Relaxed structures: Al0.3125Ga0.6875As0.6875Sb0.3125/Al0.5Ga0.5As0.375Sb0.625 on InP(001)

Each layer is strained to the substrate's lattice, and an alloy is one quasirandom cell.

A superlattice of the two layers (Al22As25Ga26Sb23), relaxed in r2SCAN:
96
Lattice="8.3226 0 0 0 8.3226 0 0 0 35.2416" pbc="T T T"
Al 8.29 0.006 0.795
Ga 0 4.154 0.79
Ga 4.167 4.164 0.817
Al 4.201 8.318 0.827
As 2.064 0.012 2.125
As 6.266 0.003 2.222
As 2.063 4.151 2.159
As 6.266 4.158 2.173
Ga 2.065 2.079 3.534
Al 1.989 6.249 3.47
Ga 6.265 2.112 3.583
Ga 6.334 6.211 3.553
As 4.14 2.105 4.9
As 0.028 2.093 4.958
As 0.034 6.22 4.961
Sb 4.143 6.225 4.969
Ga 4.16 0.131 6.333
Ga 0.011 8.32 6.303
Ga 4.067 4.038 6.418
Ga 0.094 4.151 6.385
Sb 2.089 0.029 7.882
Sb 6.24 0.032 7.877
As 2.088 4.112 7.882
Sb 6.236 4.122 7.877
Ga 2.173 6.139 9.296
Al 2.076 2.177 9.42
Al 6.114 6.235 9.412
Ga 6.256 2.083 9.488
As 0.025 2.092 10.815
As 4.145 2.094 10.82
Sb 0.025 6.229 10.808
As 4.116 6.228 10.836
Al 4.127 0.014 12.201
Ga 4.156 4.148 12.219
Al 0.034 0.118 12.261
Ga 0.003 4.055 12.261
As 6.238 0.035 13.545
As 2.086 0.043 13.638
As 2.076 4.13 13.607
As 6.243 4.132 13.581
Al 1.979 6.227 14.921
Ga 6.316 6.246 14.877
Ga 2.098 2.111 15.041
Ga 6.224 2.082 14.979
As 4.187 2.112 16.408
As 8.297 2.098 16.37
Sb 4.178 6.229 16.37
As 8.293 6.221 16.352
Al 8.293 8.319 17.69
Al 4.188 0.105 17.804
Al 8.238 4.16 17.773
Ga 4.239 4.09 17.881
Sb 2.052 0.006 19.296
As 6.269 4.145 19.284
Sb 2.063 4.154 19.349
Sb 6.271 0.009 19.372
Al 6.259 2.223 20.816
Al 6.245 6.093 20.795
Al 2.071 2.05 20.916
Ga 2.085 6.269 20.893
Sb 4.182 6.221 22.444
Sb 8.307 6.222 22.439
Sb 4.188 2.1 22.457
Sb 8.298 2.098 22.45
Al 8.195 0.009 24.018
Ga 0.101 4.152 24.023
Ga 4.28 8.318 24.024
Ga 4.055 4.166 24.056
Sb 2.077 0.005 25.483
As 6.254 0.023 25.516
As 2.059 4.142 25.505
Sb 6.257 4.153 25.482
Ga 1.993 6.136 26.938
Ga 6.325 6.323 26.918
Al 6.246 2.002 27.005
Ga 2.08 2.169 26.998
As 4.172 2.116 28.383
As 8.315 2.095 28.384
Sb 4.17 6.23 28.393
As 8.307 6.224 28.381
Al 0.024 8.322 29.715
Al 4.13 0.121 29.807
Al 8.224 4.157 29.79
Ga 4.265 4.081 29.888
Sb 6.261 0.01 31.317
Sb 2.07 4.149 31.331
As 6.273 4.137 31.32
Sb 2.054 0.011 31.381
Al 6.26 2.183 32.816
Al 6.242 6.127 32.786
Ga 2.09 6.224 32.919
Al 2.074 2.096 32.954
Sb 8.294 6.225 34.443
Sb 4.207 2.091 34.472
Sb 8.285 2.094 34.467
Sb 4.198 6.228 34.455
